Relaxed structures: Fm-3m NdS(100) on Pm-3m LiTl(110)

6 cells of NdS(100) on 6 of LiTl(110), with [011] along [1-12]; the film is strained by +3.6% and −2.4% in the plane and −0.1% along its normal. The learned potential PET-MAD placed the film on the substrate, for up to three pairs of terminations. DFT then relaxed up to 6 Å on each side of the interface, with the rest of the substrate held and the rest of the film rigid, and the same atoms of each slab alone.

The interface (30 Li, 30 Nd, 30 S and 30 Tl atoms), relaxed in r2SCAN+rVV10:
120
Lattice="6.8595 4.8504 0 -6.8595 9.7008 0 0 0 38.4" pbc="T T F"
Li -0.012 4.851 6.826
Li 3.418 4.852 6.826
Li 6.848 4.851 6.826
Li -3.442 9.702 6.826
Li -0.012 9.702 6.826
Li 3.418 9.702 6.826
Tl 1.703 2.427 6.936
Tl -1.726 7.277 6.936
Tl 1.703 7.277 6.936
Tl 5.133 7.277 6.936
Tl -1.726 12.128 6.936
Tl 1.703 12.128 6.936
Tl -1.723 4.855 9.202
Tl 1.706 4.855 9.202
Tl 5.136 4.855 9.202
Tl -5.153 9.705 9.202
Tl -1.723 9.705 9.202
Tl 1.707 9.705 9.202
Li -0.007 2.429 9.39
Li 3.423 2.429 9.39
Li -3.436 7.279 9.39
Li -0.007 7.279 9.39
Li 3.423 7.279 9.39
Li -0.007 12.13 9.39
Li 0 0 11.69
Tl -1.715 2.425 11.69
Tl 1.715 2.425 11.69
Li -3.43 4.85 11.69
Li 0 4.85 11.69
Li 3.43 4.85 11.69
Tl -5.145 7.276 11.69
Tl -1.715 7.276 11.69
Tl 1.715 7.276 11.69
Li -3.43 9.701 11.69
Li 0 9.701 11.69
Tl -1.715 12.126 11.69
Li 3.427 7.261 14.042
Li -0.074 2.479 14.095
Tl 5.106 4.856 14.143
Li 0.065 7.21 14.102
Li -3.463 7.339 14.075
Tl -5.184 9.714 14.097
Tl -1.694 9.682 14.1
Tl 1.76 9.676 14.13
Li -3.409 12.057 14.081
Li 0.007 12.117 14.101
Tl 1.887 4.798 14.203
Tl -1.901 4.885 14.201
Li -0.003 4.837 16.188
Tl -1.635 7.266 16.45
Li -6.782 9.645 16.431
Li -3.436 9.68 16.394
Li -0.084 9.716 16.393
Tl 1.619 2.38 16.454
Tl -1.77 12.279 16.536
Tl 5.16 7.192 16.613
Tl 1.682 7.361 16.622
Tl 1.776 11.919 16.559
Li 3.183 4.76 17.097
Li -3.192 4.886 17.148
S 2.834 4.39 19.611
Nd -0.044 4.762 19.572
S -2.918 5.151 19.628
Nd 3.388 7.198 19.613
Nd -2.349 7.976 19.602
S -5.194 8.435 19.646
S -1.76 10.796 19.638
Nd -4.604 11.259 19.613
S -0.593 1.927 19.71
S 0.501 7.595 19.716
Nd 1.094 10.421 19.676
Nd -1.184 13.655 19.688
Nd -0.615 1.924 22.53
Nd 2.816 4.36 22.503
S -0.045 4.763 22.467
Nd -2.904 5.167 22.509
S 3.385 7.189 22.502
Nd 0.526 7.6 22.53
S -2.329 7.995 22.492
Nd -5.189 8.41 22.521
S 1.099 10.428 22.518
Nd -1.764 10.824 22.519
S -4.622 11.235 22.494
S -1.19 13.651 22.522
S -0.618 1.934 25.372
S 2.812 4.359 25.372
Nd -0.046 4.763 25.372
S -2.904 5.168 25.372
Nd 3.384 7.189 25.372
S 0.526 7.593 25.372
Nd -2.332 7.997 25.372
S -5.191 8.401 25.372
Nd 1.097 10.422 25.372
S -1.761 10.826 25.372
Nd -4.619 11.231 25.372
Nd -1.189 13.656 25.372
Nd -0.615 1.939 28.321
Nd 2.815 4.364 28.321
S -0.046 4.77 28.303
Nd -2.901 5.173 28.321
S 3.384 7.195 28.303
Nd 0.529 7.598 28.321
S -2.333 8.003 28.303
Nd -5.188 8.406 28.321
S 1.097 10.428 28.303
Nd -1.758 10.832 28.321
S -4.619 11.237 28.303
S -1.189 13.662 28.303
Nd -0.046 4.767 31.126
Nd 3.384 7.192 31.126
Nd -2.333 8.001 31.126
Nd 1.097 10.426 31.126
Nd -4.619 11.234 31.126
Nd -1.189 13.659 31.126
S -0.619 1.938 31.386
S 2.811 4.363 31.386
S -2.905 5.172 31.386
S 0.525 7.597 31.386
S -5.192 8.405 31.386
S -1.762 10.83 31.386

The strained slab of Fm-3m NdS(100) alone (30 Nd and 30 S atoms), relaxed in r2SCAN+rVV10:
60
Lattice="6.8595 4.8504 0 -6.8595 9.7008 0 0 0 25.6" pbc="T T F"
S -0.627 1.923 6.945
S 2.803 4.348 6.945
S -2.913 5.157 6.944
S 0.517 7.582 6.944
S -5.2 8.39 6.944
S -1.77 10.816 6.944
Nd -0.055 4.753 7.278
Nd 3.375 7.178 7.278
Nd -2.341 7.986 7.278
Nd 1.088 10.411 7.278
Nd -4.628 11.22 7.278
Nd -1.198 13.645 7.278
Nd -0.626 1.922 9.919
Nd 2.804 4.347 9.919
Nd -2.912 5.156 9.919
Nd 0.517 7.581 9.919
Nd -5.199 8.389 9.919
Nd -1.769 10.815 9.919
S -0.054 4.752 10.005
S 3.376 7.177 10.005
S -2.341 7.985 10.005
S 1.089 10.41 10.005
S -4.627 11.219 10.005
S -1.197 13.644 10.005
S -0.625 1.92 12.803
S 2.805 4.345 12.803
Nd -0.053 4.75 12.803
S -2.911 5.154 12.803
Nd 3.377 7.175 12.803
S 0.518 7.579 12.803
Nd -2.34 7.983 12.803
S -5.198 8.387 12.803
Nd 1.09 10.408 12.803
S -1.768 10.813 12.803
Nd -4.626 11.217 12.803
Nd -1.196 13.642 12.803
S -0.053 4.756 15.734
S 3.376 7.181 15.734
S -2.34 7.989 15.734
S 1.09 10.414 15.734
S -4.626 11.223 15.734
S -1.197 13.648 15.734
Nd -0.622 1.925 15.753
Nd 2.808 4.351 15.753
Nd -2.909 5.159 15.753
Nd 0.521 7.584 15.753
Nd -5.195 8.393 15.753
Nd -1.765 10.818 15.753
Nd -0.054 4.753 18.557
Nd 3.376 7.178 18.557
Nd -2.34 7.987 18.557
Nd 1.09 10.412 18.557
Nd -4.627 11.22 18.557
Nd -1.197 13.645 18.557
S -0.626 1.924 18.817
S 2.804 4.349 18.817
S -2.912 5.158 18.817
S 0.517 7.583 18.817
S -5.199 8.391 18.817
S -1.769 10.816 18.817
